Relaxed point defects in CuScSnS3 (Cmc21)

Each is one defect in a periodic cell, named by the atoms that it adds and removes. Nearby atoms may have rearranged, and its site needn't be the most stable one. Unless it was free, the lattice is the bulk crystal's, which may come from another functional.

One S vacancy (Cu10S29Sc10Sn10, charge +2), loosely relaxed in r2SCAN:
59
Lattice="0 0 9.8563 -9.507 -6.531 0 9.507 -6.531 0" pbc="T T T"
S -3.781 -7.38 0.035
S 0.002 -7.378 0.046
S 3.781 -7.378 0.027
Cu -1.899 -5.991 0
Cu 1.901 -5.989 0
S -7.584 -7.287 0.056
S 7.582 -7.286 0.057
S -5.696 -4.944 2.03
S -1.868 -4.906 2.032
S 1.885 -4.907 2.03
S 5.716 -4.943 2.02
Sc -3.725 -6.588 2.524
Sc 0.008 -6.616 2.527
Sc 3.738 -6.593 2.521
Sc -7.391 -6.775 2.552
Sc 7.404 -6.779 2.551
S 0.007 -1.732 2.969
S -5.644 -8.404 3.094
S -1.867 -8.409 3.095
S 1.875 -8.408 3.103
S 5.65 -8.41 3.085
Sn -3.695 -10.145 4.286
Sn 3.694 -10.14 4.297
Sn -1.907 -3.61 4.33
Sn 1.9 -3.601 4.322
Cu -5.709 -7.056 4.931
Cu -1.899 -7.075 4.926
Cu 1.901 -7.065 4.924
Cu 5.709 -7.064 4.927
S -7.614 -5.672 4.89
S 7.617 -5.685 4.885
Cu 0.004 -0.506 4.863
S -3.774 -5.692 4.974
S 0 -5.704 4.994
S 3.78 -5.694 4.97
Sn 0.001 -9.535 5.223
S -5.682 -8.133 6.944
S 5.699 -8.141 6.941
S 0.006 -1.564 6.936
S -1.844 -8.19 6.971
S 1.853 -8.198 6.96
Sc -7.554 -6.461 7.367
Sc 3.821 -6.457 7.449
Sc 7.566 -6.46 7.359
Sc -3.803 -6.454 7.455
Sc 0.007 -6.405 7.511
S -0.002 -11.181 7.958
S -5.679 -4.655 7.971
S -1.897 -4.681 8.002
S 1.9 -4.685 7.999
S 5.677 -4.662 7.972
Sn -3.81 -2.987 9.21
Sn 3.804 -2.996 9.204
Sn -0.003 -2.945 9.22
Sn -1.919 -9.515 9.303
Sn 1.91 -9.527 9.286
Cu 0.001 -12.803 9.499
Cu -5.664 -5.958 9.822
Cu 5.662 -5.967 9.817

One S vacancy (Cu10S29Sc10Sn10, charge -2, atomic moments summing to 1.2 μB), loosely relaxed in r2SCAN:
59
Lattice="0 0 9.8563 -9.507 -6.531 0 9.507 -6.531 0" pbc="T T T"
Cu -0.042 -12.718 0.004
S 7.533 -7.456 0.036
S -7.599 -7.397 0.026
S -3.787 -7.38 0.02
Cu -5.685 -6.007 0.015
Cu 5.778 -5.892 0.01
S 0.045 -7.367 0.056
S 3.879 -7.207 0.072
Sn 2.134 -9.671 0.855
Sn -0.207 -10.985 1.969
S -5.715 -4.893 1.992
S -1.902 -4.878 2.01
S 1.892 -4.864 2.031
S 5.74 -4.855 2.07
Sc -7.547 -6.593 2.498
Sc -3.792 -6.57 2.508
Sc 7.506 -6.705 2.553
Sc 0.001 -6.569 2.558
Sc 3.839 -6.498 2.564
S -1.921 -8.286 3.043
S 5.652 -8.358 3.103
S -5.713 -8.303 3.093
S 1.978 -8.248 3.14
S 0.024 -1.763 3.084
Sn -2.112 -3.563 4.286
Sn 1.915 -3.486 4.276
Sn -3.495 -10.051 4.364
Cu -1.894 -7.056 4.942
Cu 5.709 -7.021 4.936
Cu -5.786 -6.948 4.918
Cu -0.003 -0.397 4.881
S -3.795 -5.681 4.954
S -0.001 -5.657 4.973
S 7.585 -5.673 4.981
S -7.639 -5.586 4.979
S 3.83 -5.608 5
Cu 1.926 -6.94 5.074
Sn 3.264 -9.804 5.303
S -5.697 -8.159 6.907
S -1.852 -8.174 6.944
S 5.646 -8.181 6.945
S 0.002 -1.613 6.9
S 1.955 -8.193 6.96
Sc -7.593 -6.459 7.447
Sc -3.768 -6.511 7.424
Sc -0.004 -6.513 7.416
Sc 7.596 -6.481 7.448
Sc 3.816 -6.44 7.479
S -5.66 -4.768 7.928
S -0.043 -11.334 8.03
S -1.898 -4.715 8.002
S 1.885 -4.706 7.978
S 5.734 -4.675 7.968
Sn -0.014 -3.001 9.15
Sn -3.99 -2.964 9.227
Sn 3.93 -2.952 9.182
Sn -1.564 -9.598 9.318
Cu -1.847 -6.026 9.855
Cu 1.921 -5.972 9.851

One S vacancy (Cu10S29Sc10Sn10, charge -1, atomic moments summing to 0.6 μB), loosely relaxed in r2SCAN:
59
Lattice="0 0 9.8563 -9.507 -6.531 0 9.507 -6.531 0" pbc="T T T"
S 0.047 -7.392 0.043
Cu 5.72 -5.975 0.002
S 3.852 -7.321 0.067
S 7.703 -7.259 0.102
Cu 0.107 -12.267 0.437
Sn 1.91 -10.092 0.614
S -5.743 -4.89 1.965
S -1.871 -4.862 1.992
S 1.928 -4.884 2.001
S 5.823 -4.896 2.051
Sc -7.466 -6.754 2.448
Sc -3.768 -6.54 2.446
Sc 0.014 -6.579 2.515
Sc 3.84 -6.533 2.536
Sc 7.505 -6.764 2.589
Sn -0.095 -10.798 2.865
S -1.954 -8.267 2.978
S 5.658 -8.4 3.11
S -5.651 -8.348 3.071
S 1.984 -8.278 3.1
S 0.06 -1.811 3.069
Sn -3.589 -10.076 4.328
Sn -2.088 -3.643 4.316
Sn 1.867 -3.582 4.29
S -7.672 -5.543 4.826
Cu -1.926 -7.054 4.882
Cu -5.812 -6.947 4.862
S -3.815 -5.678 4.92
Cu -0.01 -0.42 4.855
Cu 5.663 -7.1 4.966
Cu 1.925 -6.994 5.013
S 0 -5.682 4.954
S 7.54 -5.746 5.03
S 3.844 -5.628 4.985
Sn 3.295 -9.647 5.114
S -1.857 -8.164 6.907
S 1.975 -8.187 6.939
S -5.719 -8.094 6.869
S 0.021 -1.579 6.906
S 5.716 -8.166 7.003
Sc -3.766 -6.461 7.406
Sc 0.032 -6.513 7.434
Sc -7.622 -6.415 7.421
Sc 3.823 -6.466 7.475
Sc 7.645 -6.446 7.492
S -5.656 -4.717 7.945
S -1.859 -4.723 7.984
S 1.907 -4.697 7.982
S 5.726 -4.673 7.994
S -0.003 -11.278 8.126
Sn 3.82 -2.939 9.124
Sn -1.763 -9.511 9.157
Sn -4.005 -2.967 9.244
Sn -0.056 -2.95 9.172
S -7.63 -7.355 9.829
S -3.79 -7.36 9.838
Cu -5.691 -6.002 9.846
Cu -1.834 -6.032 9.847
Cu 1.913 -6.022 9.824

One S vacancy (Cu10S29Sc10Sn10, charge -3, atomic moments summing to 0.6 μB), loosely relaxed in r2SCAN:
59
Lattice="0 0 9.8563 -9.507 -6.531 0 9.507 -6.531 0" pbc="T T T"
Cu -0.008 -12.798 0.009
S -7.547 -7.43 0.032
S 0.001 -7.359 0.043
S 7.518 -7.435 0.041
S -3.808 -7.335 0.011
Cu -5.695 -5.978 0.007
S 3.865 -7.225 0.064
Sn 2.156 -9.733 0.844
Sn -0.087 -11.043 1.976
S -5.671 -4.874 2
S -1.892 -4.854 1.998
S 1.889 -4.852 2.011
S 5.72 -4.854 2.063
Sc 7.517 -6.684 2.547
Sc -7.54 -6.575 2.489
Sc 0.004 -6.553 2.549
Sc -3.794 -6.55 2.517
Sc 3.815 -6.511 2.56
S -1.931 -8.25 3.035
S -5.674 -8.303 3.102
S 1.953 -8.257 3.099
S 5.657 -8.347 3.092
S 0.039 -1.773 3.079
Sn -3.502 -10.003 4.346
Sn -2.122 -3.54 4.277
Sn 1.902 -3.477 4.269
Cu -1.916 -7.011 4.946
Cu 5.702 -7.001 4.925
Cu -5.775 -6.938 4.916
S -3.819 -5.625 4.944
Cu -0.014 -0.418 4.885
Cu 1.908 -6.97 5.038
S 7.589 -5.673 4.977
S -7.64 -5.612 5.003
S 0.01 -5.641 4.953
S 3.811 -5.623 4.985
Sn 3.293 -9.853 5.376
S -5.701 -8.16 6.894
S 5.652 -8.191 6.931
S -1.904 -8.147 6.897
S -0.001 -1.613 6.904
S 1.927 -8.196 6.954
Sc -3.762 -6.513 7.4
Sc -0.057 -6.539 7.379
Sc -7.608 -6.455 7.48
Sc 7.592 -6.45 7.457
Sc 3.804 -6.445 7.46
S -5.679 -4.741 7.909
S 5.683 -4.725 7.9
S -1.906 -4.698 7.978
S 1.857 -4.734 7.963
S -0.052 -11.333 8.112
Sn 0.025 -3.029 9.128
Sn -3.956 -2.956 9.216
Sn 4.04 -2.942 9.168
Sn -1.517 -9.679 9.721
Cu -1.879 -5.996 9.839
Cu 1.909 -5.992 9.844
Cu 5.769 -5.876 9.851

One Cu vacancy (Cu9S30Sc10Sn10, charge -1), loosely relaxed in r2SCAN:
59
Lattice="0 0 9.8563 -9.507 -6.531 0 9.507 -6.531 0" pbc="T T T"
S -7.581 -7.431 0.029
S 7.575 -7.434 0.033
Cu -1.893 -5.99 0.002
Cu 1.892 -5.99 0.002
S -3.812 -7.341 0.063
S -0.002 -7.346 0.065
S 3.811 -7.336 0.063
S 0.003 -11.475 1.981
S -5.717 -4.922 2.04
S -1.901 -4.905 2.041
S 1.905 -4.903 2.041
S 5.727 -4.919 2.038
Sc -7.617 -6.599 2.515
Sc -3.795 -6.581 2.533
Sc 0.004 -6.593 2.529
Sc 3.805 -6.577 2.53
Sc 7.629 -6.598 2.513
S -5.696 -8.377 3.079
S -1.915 -8.367 3.065
S 1.919 -8.366 3.064
S 5.698 -8.375 3.076
S -0.002 -1.862 3.081
Sn -0.005 -10.205 4.214
Sn -3.799 -10.064 4.29
Sn 3.788 -10.064 4.288
Sn -1.911 -3.576 4.318
Sn 1.897 -3.572 4.32
Cu -5.702 -7.07 4.935
Cu -1.898 -7.08 4.926
Cu 1.898 -7.077 4.926
Cu 5.7 -7.072 4.933
Cu -0.002 -0.548 4.933
S -7.611 -5.714 4.958
S -3.799 -5.698 4.985
S -0.001 -5.684 4.983
S 3.801 -5.694 4.984
S 7.607 -5.715 4.957
S -5.689 -8.148 6.975
S -1.894 -8.116 6.977
S 1.904 -8.114 6.977
S 5.698 -8.147 6.974
S 0.003 -1.638 6.969
Sc -7.614 -6.487 7.47
Sc 7.623 -6.484 7.472
Sc -3.79 -6.449 7.483
Sc 0.004 -6.435 7.497
Sc 3.802 -6.446 7.484
S -0.001 -11.227 7.951
S -5.765 -4.717 7.974
S -1.923 -4.668 8.024
S 1.914 -4.669 8.022
S 5.761 -4.714 7.976
Sn -1.866 -9.638 9.155
Sn 1.851 -9.647 9.151
Sn -3.756 -2.856 9.314
Sn -0.01 -2.865 9.292
Sn 3.743 -2.856 9.316
Cu -5.711 -5.985 9.853
Cu 5.709 -5.985 9.853

One Sc vacancy (Cu10S30Sc9Sn10, charge -3), loosely relaxed in r2SCAN:
59
Lattice="0 0 9.8563 -9.507 -6.531 0 9.507 -6.531 0" pbc="T T T"
Cu -0.003 -12.552 0.031
S 0.001 -7.437 0.008
Cu -1.88 -6.078 0.019
Cu 1.874 -6.062 0.025
Cu -5.716 -6.003 0.015
Cu 5.709 -6 0.009
S -7.602 -7.393 0.082
S -3.822 -7.392 0.051
S 3.815 -7.392 0.058
S 7.596 -7.394 0.086
S -2.153 -4.715 1.853
S 2.161 -4.725 1.868
S -5.76 -4.914 2.043
S 5.769 -4.922 2.042
S 0.004 -11.456 2.051
Sc -3.796 -6.519 2.506
Sc 3.802 -6.52 2.514
Sc -7.61 -6.602 2.598
Sc 7.619 -6.601 2.603
S -2.007 -8.413 3.039
S 2.012 -8.413 3.049
S -5.673 -8.306 3.082
S 5.675 -8.31 3.093
S 0.001 -1.83 3.1
Sn -0.007 -9.798 4.131
Sn -3.772 -9.928 4.238
Sn -1.883 -3.76 4.205
Sn 1.869 -3.767 4.213
Sn 3.759 -9.936 4.252
Cu -1.887 -7.048 4.847
Cu 1.885 -7.043 4.855
Cu -5.752 -7.064 4.981
Cu 5.743 -7.061 4.987
S -7.618 -5.68 5.02
S -3.798 -5.733 4.977
S -0.002 -5.707 4.981
S 3.793 -5.73 4.984
S 7.613 -5.68 5.023
Cu -0.002 -0.521 4.954
S -1.921 -8.174 6.92
S 1.923 -8.179 6.929
S -5.723 -8.164 6.999
S 5.728 -8.164 7.003
S 0.001 -1.619 6.986
Sc -3.832 -6.506 7.45
Sc 0.006 -6.523 7.439
Sc -7.591 -6.478 7.474
Sc 3.834 -6.509 7.455
Sc 7.595 -6.48 7.475
S -5.683 -4.729 8.006
S -1.918 -4.717 8.03
S 1.907 -4.712 8.029
S 5.675 -4.723 8.004
S -0.005 -11.232 8.052
Sn -0.022 -3.028 9.221
Sn -1.856 -9.4 9.255
Sn 1.829 -9.394 9.269
Sn -3.782 -3.079 9.376
Sn 3.753 -3.074 9.372

One Sc vacancy (Cu10S30Sc9Sn10, charge -2, atomic moments summing to 0.8 μB), loosely relaxed in r2SCAN:
59
Lattice="0 0 9.8563 -9.507 -6.531 0 9.507 -6.531 0" pbc="T T T"
Cu -0.001 -12.553 0.033
S 0 -7.43 0.023
Cu -1.876 -6.072 0.021
Cu 1.873 -6.058 0.025
Cu -5.709 -6.003 0.016
Cu 5.712 -5.994 0.01
S -7.597 -7.387 0.086
S -3.818 -7.385 0.053
S 3.818 -7.383 0.056
S 7.596 -7.389 0.088
S -2.166 -4.709 1.849
S 2.163 -4.714 1.864
S -5.768 -4.917 2.045
S 5.769 -4.917 2.045
S 0 -11.453 2.05
Sc -3.802 -6.526 2.492
Sc 3.801 -6.522 2.499
Sc -7.614 -6.601 2.583
Sc 7.616 -6.598 2.586
S -2.008 -8.413 3.053
S 1.998 -8.416 3.063
S -5.684 -8.321 3.096
S 5.673 -8.323 3.108
S -0.007 -1.849 3.107
Sn -0.013 -9.826 4.129
Sn -3.772 -9.944 4.245
Sn 3.75 -9.949 4.245
Sn -1.879 -3.751 4.188
Sn 1.857 -3.761 4.202
Cu -1.892 -7.039 4.846
Cu 1.891 -7.035 4.855
Cu -0.004 -0.526 4.949
Cu -5.758 -7.067 4.982
Cu 5.743 -7.06 4.986
S -7.619 -5.684 5.012
S -3.798 -5.736 4.971
S -0.003 -5.72 4.965
S 3.789 -5.723 4.977
S 7.614 -5.684 5.016
S -1.907 -8.164 6.924
S 1.93 -8.163 6.933
S -5.709 -8.164 6.999
S 5.733 -8.162 7.001
S 0.012 -1.615 6.987
Sc -7.582 -6.48 7.483
Sc -3.832 -6.502 7.462
Sc 0.007 -6.517 7.469
Sc 3.843 -6.506 7.468
Sc 7.597 -6.482 7.482
S -5.681 -4.723 8.005
S -1.919 -4.711 8.024
S 1.913 -4.708 8.028
S 5.678 -4.713 8.003
S -0.005 -11.226 8.053
Sn -1.855 -9.412 9.244
Sn -0.022 -3.034 9.213
Sn 1.829 -9.408 9.262
Sn -3.784 -3.077 9.377
Sn 3.752 -3.084 9.377

One Sn vacancy (Cu10S30Sc10Sn9, charge -2), relaxed in r2SCAN:
59
Lattice="0 0 9.8563 -9.507 -6.531 0 9.507 -6.531 0" pbc="T T T"
Cu 0.004 -12.542 0.033
S -7.584 -7.416 0.029
S 7.593 -7.417 0.027
Cu -5.706 -5.994 0.002
Cu -1.899 -5.993 0.004
Cu 1.904 -5.992 0.004
Cu 5.713 -5.999 0.002
S -3.805 -7.362 0.057
S 0.002 -7.365 0.065
S 3.811 -7.357 0.052
S 0.004 -11.476 1.998
S -5.716 -4.903 2.032
S 5.727 -4.903 2.031
S -1.893 -4.926 2.053
S 1.899 -4.924 2.05
Sc -7.658 -6.533 2.52
Sc 7.668 -6.536 2.517
Sc 0.006 -6.651 2.594
Sc -3.801 -6.603 2.573
Sc 3.804 -6.604 2.565
S -1.933 -8.33 3.048
S -5.716 -8.361 3.086
S 5.715 -8.361 3.082
S 1.938 -8.334 3.056
S 0.003 -1.849 3.075
Sn -3.515 -10.059 4.279
Sn 3.504 -10.063 4.285
Sn -1.989 -3.509 4.271
Sn 1.98 -3.513 4.27
Cu -1.906 -7.077 4.938
Cu 1.9 -7.072 4.939
Cu -5.763 -7.03 4.928
Cu 5.753 -7.031 4.927
Cu -0.003 -0.525 4.921
S -7.639 -5.691 4.991
S -3.811 -5.703 5
S -0.002 -5.712 5.002
S 3.81 -5.699 4.993
S 7.634 -5.692 4.985
S 0.008 -1.644 6.95
S -5.681 -8.165 6.958
S -1.891 -8.154 6.982
S 1.911 -8.158 6.977
S 5.697 -8.168 6.958
Sc -7.595 -6.497 7.428
Sc 7.614 -6.493 7.426
Sc -3.789 -6.487 7.457
Sc 0.015 -6.491 7.46
Sc 3.811 -6.479 7.452
S 0.004 -11.251 8.018
S -5.731 -4.703 7.997
S -1.91 -4.693 8.007
S 1.908 -4.69 8.009
S 5.737 -4.706 7.997
Sn 1.886 -9.553 9.234
Sn -1.893 -9.545 9.244
Sn -0.006 -2.972 9.226
Sn -3.803 -2.946 9.243
Sn 3.793 -2.944 9.245

One interstitial S atom (Cu10S31Sc10Sn10, charge -2), loosely relaxed in r2SCAN:
61
Lattice="0 0 9.8563 -9.507 -6.531 0 9.507 -6.531 0" pbc="T T T"
Cu -0.383 -12.135 0.015
S -0.064 -7.574 0.02
S 3.876 -7.575 0.017
Cu 5.636 -6.043 0.001
Cu -5.281 -5.538 0.008
S -3.842 -7.286 0.071
S 7.637 -7.301 0.094
S 1.858 -2.332 1.055
S 1.92 -5.396 1.92
S -1.757 -4.943 2.041
S 5.586 -4.946 2.052
S -0.083 -11.374 2.152
S -5.618 -4.86 2.16
Sc -7.626 -6.6 2.346
Sc -0.036 -6.807 2.546
Sc -3.74 -6.534 2.526
Sc 3.863 -6.812 2.555
Sc 7.555 -6.524 2.552
S 1.91 -8.554 3.122
S -1.969 -8.455 3.111
S 5.794 -8.45 3.112
S -5.52 -8.238 3.218
S -0.165 -1.665 3.269
Sn 1.898 -3.432 3.598
Sn -3.877 -10.136 4.391
Sn -0.037 -10.064 4.441
Sn 3.839 -10.066 4.44
Sn -1.833 -3.616 4.382
Cu 1.903 -7.165 4.934
Cu -1.889 -7.08 4.916
Cu 5.697 -7.087 4.926
S 0.021 -5.792 4.944
S 3.79 -5.797 4.947
S -7.594 -5.635 4.909
S -3.752 -5.658 4.978
S 7.556 -5.653 5.014
Cu -5.68 -6.99 5.06
Cu -0.029 -0.424 5.11
S 1.902 -8.258 6.931
S -1.994 -8.225 6.91
S 5.813 -8.222 6.925
S -5.788 -8.116 7.045
S 0.085 -1.569 7.071
Sc -7.597 -6.407 7.32
Sc 0.003 -6.623 7.415
Sc 3.808 -6.625 7.414
Sc -3.802 -6.503 7.441
Sc 7.605 -6.488 7.471
S -0.163 -11.068 7.838
S -5.551 -4.538 7.8
S -1.891 -4.882 7.903
S 5.675 -4.864 7.906
S 1.904 -4.81 8.044
Sn -1.956 -9.548 9.177
Sn -3.77 -3.031 9.187
Sn 1.896 -9.943 9.308
Sn -0.052 -3.089 9.323
Sn 3.8 -3.098 9.316
Cu 1.902 -6.299 9.722
S -7.586 -6.145 9.756
Cu -1.833 -6.061 9.854

One interstitial S atom (Cu10S31Sc10Sn10, charge -3, atomic moments summing to 0.6 μB), loosely relaxed in r2SCAN:
61
Lattice="0 0 9.8563 -9.507 -6.531 0 9.507 -6.531 0" pbc="T T T"
Cu -0.387 -12.139 0.004
S -0.068 -7.583 0.032
S 3.884 -7.573 0.029
Cu 5.635 -6.039 0.002
Cu -5.293 -5.559 0.003
S -3.852 -7.297 0.066
S 7.637 -7.3 0.084
S 1.847 -2.342 1.064
S 1.915 -5.377 1.954
S -1.743 -4.944 2.034
S 5.57 -4.927 2.048
S -0.078 -11.319 2.124
S -5.619 -4.841 2.148
Sc -7.658 -6.627 2.393
Sc -0.033 -6.801 2.548
Sc -3.757 -6.513 2.516
Sc 7.578 -6.473 2.54
Sc 3.872 -6.787 2.562
S -1.957 -8.453 3.116
S 1.92 -8.538 3.123
S 5.781 -8.439 3.118
S -5.45 -8.249 3.212
S -0.232 -1.64 3.228
Sn 1.829 -3.332 3.588
Sn -3.885 -10.109 4.383
Sn -0.033 -10.05 4.416
Sn 3.877 -10.038 4.404
Sn -1.784 -3.649 4.385
Cu -1.898 -7.087 4.927
Cu 5.702 -7.071 4.93
S -7.583 -5.64 4.92
Cu 1.921 -7.177 4.958
S 0.02 -5.822 4.962
S 3.791 -5.788 4.962
S -3.74 -5.644 4.98
S 7.566 -5.643 5.015
Cu -5.663 -6.99 5.055
Cu -0.017 -0.41 5.079
S 1.905 -8.268 6.95
S -1.993 -8.241 6.915
S 5.813 -8.229 6.922
S -5.779 -8.129 7.031
S 0.087 -1.573 7.035
Sc -7.574 -6.431 7.316
Sc 0.002 -6.642 7.427
Sc 3.804 -6.633 7.424
Sc -3.812 -6.521 7.422
Sc 7.612 -6.49 7.456
S -0.161 -11.07 7.832
S -5.55 -4.546 7.8
S -1.897 -4.892 7.907
S 5.691 -4.865 7.902
S 1.906 -4.844 8.052
Sn -1.992 -9.581 9.169
Sn -3.761 -3.047 9.179
Sn -0.043 -3.069 9.294
Sn 1.892 -9.995 9.354
Sn 3.746 -3.117 9.352
Cu 1.901 -6.31 9.763
S -7.594 -6.172 9.759
Cu -1.84 -6.08 9.853

One interstitial Cu atom (Cu11S30Sc10Sn10, charge +1), loosely relaxed in r2SCAN:
61
Lattice="0 0 9.8563 -9.507 -6.531 0 9.507 -6.531 0" pbc="T T T"
S -7.605 -7.395 0.012
S -3.802 -7.394 0.013
S 0.002 -7.383 0.032
S 3.802 -7.375 0.044
S 7.601 -7.384 0.034
Cu 3.803 -3.725 1.848
S -0.014 -11.457 1.998
S -5.701 -4.927 1.997
S -1.884 -4.926 1.999
S 1.895 -4.904 2.027
S 5.71 -4.905 2.028
Sc -7.618 -6.589 2.483
Sc -3.783 -6.592 2.485
Sc -0.027 -6.635 2.513
Sc 3.805 -6.641 2.516
Sc 7.633 -6.631 2.514
S -5.704 -8.335 3.026
S -1.881 -8.391 3.072
S 1.901 -8.381 3.06
S 5.702 -8.378 3.062
S -0.02 -1.859 3.076
Sn 0.011 -10.086 4.258
Sn 3.796 -10.115 4.277
Sn -1.938 -3.558 4.256
Sn -3.728 -10.165 4.475
Sn 1.806 -3.621 4.464
Cu -5.706 -7.058 4.925
Cu -1.914 -7.079 4.917
Cu 1.895 -7.084 4.921
Cu 5.703 -7.083 4.925
S -7.606 -5.727 4.944
S -3.805 -5.726 4.947
Cu 0.005 -0.546 4.92
S 0.011 -5.697 4.962
S 3.802 -5.687 4.97
S 7.591 -5.695 4.964
S -5.697 -8.183 6.916
S -1.883 -8.182 6.932
S 1.909 -8.166 6.945
S 5.709 -8.169 6.947
S -0.008 -1.651 6.933
Sc -7.617 -6.498 7.43
Sc -3.778 -6.498 7.432
Sc 0.006 -6.507 7.451
Sc 3.812 -6.514 7.457
Sc 7.612 -6.507 7.453
S -0.001 -11.246 7.969
S -5.706 -4.721 7.96
S -1.907 -4.712 7.97
S 1.911 -4.699 7.994
S 5.692 -4.696 7.994
Sn 3.797 -2.993 9.095
Sn 1.902 -9.565 9.189
Sn -1.898 -9.519 9.211
Sn -3.816 -3.03 9.191
Sn -0.019 -2.992 9.212
Cu 0.002 -12.551 9.826
Cu -5.705 -6.017 9.823
Cu -1.903 -6.017 9.826
Cu 1.896 -6.022 9.845
Cu 5.709 -6.019 9.847

One interstitial Sc atom (Cu10S30Sc11Sn10, charge +3), loosely relaxed in r2SCAN:
61
Lattice="0 0 9.8563 -9.507 -6.531 0 9.507 -6.531 0" pbc="T T T"
Cu -0.027 -12.503 0.005
S -3.822 -7.403 -0.001
S 7.631 -7.402 0.001
Cu -5.66 -5.968 0.005
S -7.598 -7.241 0.136
Sc 1.883 -2.687 1.698
S 1.905 -5.092 1.95
S -1.855 -4.911 1.936
S 5.666 -4.909 1.942
S -0.084 -11.289 1.982
S -5.614 -4.764 1.984
Sc -0.047 -6.666 2.483
Sc 3.854 -6.665 2.486
Sc -3.789 -6.527 2.472
Sc 7.597 -6.52 2.47
Sc -7.605 -6.168 2.547
S 1.905 -8.408 3.016
S -1.941 -8.349 3.051
S 5.747 -8.342 3.05
S -5.765 -8.25 3.054
S 0.062 -1.696 3.056
Sn -3.827 -10.152 4.229
Sn -1.895 -3.634 4.225
Sn -0.037 -9.974 4.347
Sn 3.83 -9.97 4.339
Cu -1.947 -7.076 4.923
Cu 1.9 -7.116 4.871
Cu 5.74 -7.07 4.922
Cu -5.754 -6.961 4.919
S -3.803 -5.67 4.943
S 3.784 -5.717 4.95
S 7.6 -5.672 4.949
Cu 0.042 -0.42 4.925
S 0.016 -5.724 4.951
S -7.606 -5.586 5.027
Sn 1.895 -3.712 5.496
S -5.754 -8.19 6.904
S -1.948 -8.223 6.908
S 1.91 -8.24 6.889
S 5.763 -8.22 6.908
S 0.059 -1.661 6.904
Sc -0.023 -6.628 7.383
Sc 3.838 -6.624 7.384
Sc -3.788 -6.508 7.411
Sc 7.601 -6.505 7.412
Sc -7.599 -6.425 7.467
S 1.897 -4.778 7.934
S -1.85 -4.716 7.949
S 5.651 -4.715 7.948
S -0.02 -11.25 7.973
S -5.681 -4.719 7.972
Sn -0.203 -3.053 9.076
Sn 4.013 -3.049 9.093
Sn -1.811 -9.537 9.239
Sn 1.905 -9.54 9.209
Sn -3.887 -3.001 9.24
S -0.023 -7.447 9.848
S 3.829 -7.447 9.847
Cu 1.905 -6.158 9.824
Cu -1.905 -6.05 9.781
Cu 5.719 -6.046 9.785

One interstitial Sc atom (Cu10S30Sc11Sn10, charge +2, atomic moments summing to 0.7 μB), loosely relaxed in r2SCAN:
61
Lattice="0 0 9.8563 -9.507 -6.531 0 9.507 -6.531 0" pbc="T T T"
Cu -0.03 -12.488 0.002
S -3.826 -7.392 0
S 7.632 -7.391 0.002
Cu -5.668 -5.96 0.001
S -7.604 -7.249 0.085
Sc 1.891 -2.674 1.74
S -1.85 -4.909 1.937
S 5.661 -4.904 1.947
S -0.09 -11.294 1.982
S 1.903 -5.106 1.959
S -5.604 -4.763 1.977
Sc -0.04 -6.663 2.485
Sc 3.848 -6.656 2.486
Sc -3.799 -6.527 2.485
Sc 7.606 -6.517 2.483
Sc -7.595 -6.261 2.511
S 1.908 -8.419 3.024
S -5.715 -8.26 3.077
S -1.936 -8.347 3.051
S 5.741 -8.338 3.05
S 0.005 -1.715 3.078
Sn -3.828 -10.096 4.213
Sn -1.89 -3.576 4.199
Sn -0.024 -10.01 4.312
Sn 3.825 -10.009 4.306
Cu -1.934 -7.074 4.923
Cu 1.901 -7.112 4.872
Cu 5.724 -7.066 4.923
Cu -5.744 -6.949 4.927
Cu 0.026 -0.415 4.932
S -3.792 -5.675 4.952
S 0.017 -5.722 4.952
S 3.78 -5.711 4.951
S 7.589 -5.674 4.957
S -7.61 -5.594 5.028
Sn 1.884 -3.688 5.506
S -5.757 -8.201 6.9
S -1.947 -8.227 6.907
S 1.911 -8.24 6.892
S 5.76 -8.218 6.911
S 0.057 -1.672 6.903
Sc -0.025 -6.62 7.387
Sc 3.839 -6.612 7.384
Sc -3.783 -6.51 7.407
Sc 7.599 -6.501 7.41
Sc -7.6 -6.436 7.46
S 1.896 -4.781 7.939
S -1.859 -4.732 7.941
S 5.667 -4.728 7.94
S -0.018 -11.243 7.966
S -5.679 -4.716 7.965
Sn -0.188 -3.021 9.115
Sn 3.999 -3.022 9.116
Sn 1.905 -9.552 9.211
Sn -1.811 -9.548 9.229
Sn -3.871 -3.009 9.232
S -0.024 -7.452 9.848
S 3.833 -7.451 9.846
Cu 1.906 -6.161 9.826
Cu -1.902 -6.049 9.783
Cu 5.714 -6.037 9.792

One interstitial Sn atom (Cu10S30Sc10Sn11, charge +4), relaxed in r2SCAN:
61
Lattice="0 0 9.8563 -9.507 -6.531 0 9.507 -6.531 0" pbc="T T T"
Cu -0.057 -12.479 0.019
S -3.824 -7.389 0.009
S -0.022 -7.438 0.024
S 3.823 -7.448 0.022
S 7.638 -7.411 0.014
Cu 1.902 -6.119 0.047
Cu -5.63 -5.921 0.008
S -7.592 -7.072 0.14
Sn 1.893 -2.681 1.586
S -0.094 -11.274 2.016
S 1.907 -5.089 2.048
S -1.854 -4.89 1.96
S 5.673 -4.896 1.96
S -5.602 -4.741 2.014
Sc -0.096 -6.669 2.52
Sc 3.902 -6.672 2.518
Sc -3.782 -6.527 2.468
Sc 7.604 -6.537 2.467
Sc -7.596 -6.147 2.557
S -1.952 -8.351 3.074
S 1.902 -8.367 3.067
S 5.754 -8.352 3.067
S -5.769 -8.288 3.072
S 0.066 -1.745 3.08
Sn -3.83 -10.172 4.262
Sn -1.889 -3.634 4.274
Sn -0.037 -9.956 4.358
Sn 3.841 -9.952 4.365
Cu -1.933 -7.071 4.943
Cu 1.901 -7.054 4.912
Cu 5.729 -7.075 4.936
Cu -5.765 -6.961 4.924
S -3.821 -5.693 4.948
Cu 0.068 -0.414 4.93
S 0 -5.702 4.982
S 3.808 -5.701 4.982
S 7.618 -5.705 4.953
S -7.603 -5.562 5.026
Sn 1.893 -3.694 5.544
S -5.774 -8.171 6.916
S -1.947 -8.213 6.937
S 1.907 -8.25 6.902
S 5.757 -8.21 6.935
S 0.072 -1.646 6.923
Sc -0.011 -6.628 7.403
Sc 3.828 -6.623 7.406
Sc -3.794 -6.509 7.421
Sc 7.606 -6.503 7.422
Sc -7.612 -6.385 7.464
S -0.045 -11.233 7.977
S 1.899 -4.763 7.998
S -5.677 -4.693 7.965
S -1.842 -4.717 7.963
S 5.646 -4.729 7.996
Sn -0.215 -3.072 9.078
Sn 4.008 -3.06 9.068
Sn 1.898 -9.517 9.234
Sn -1.802 -9.514 9.287
Sn -3.908 -3.003 9.268
Cu 5.725 -6.058 9.826
Cu -1.908 -6.034 9.806
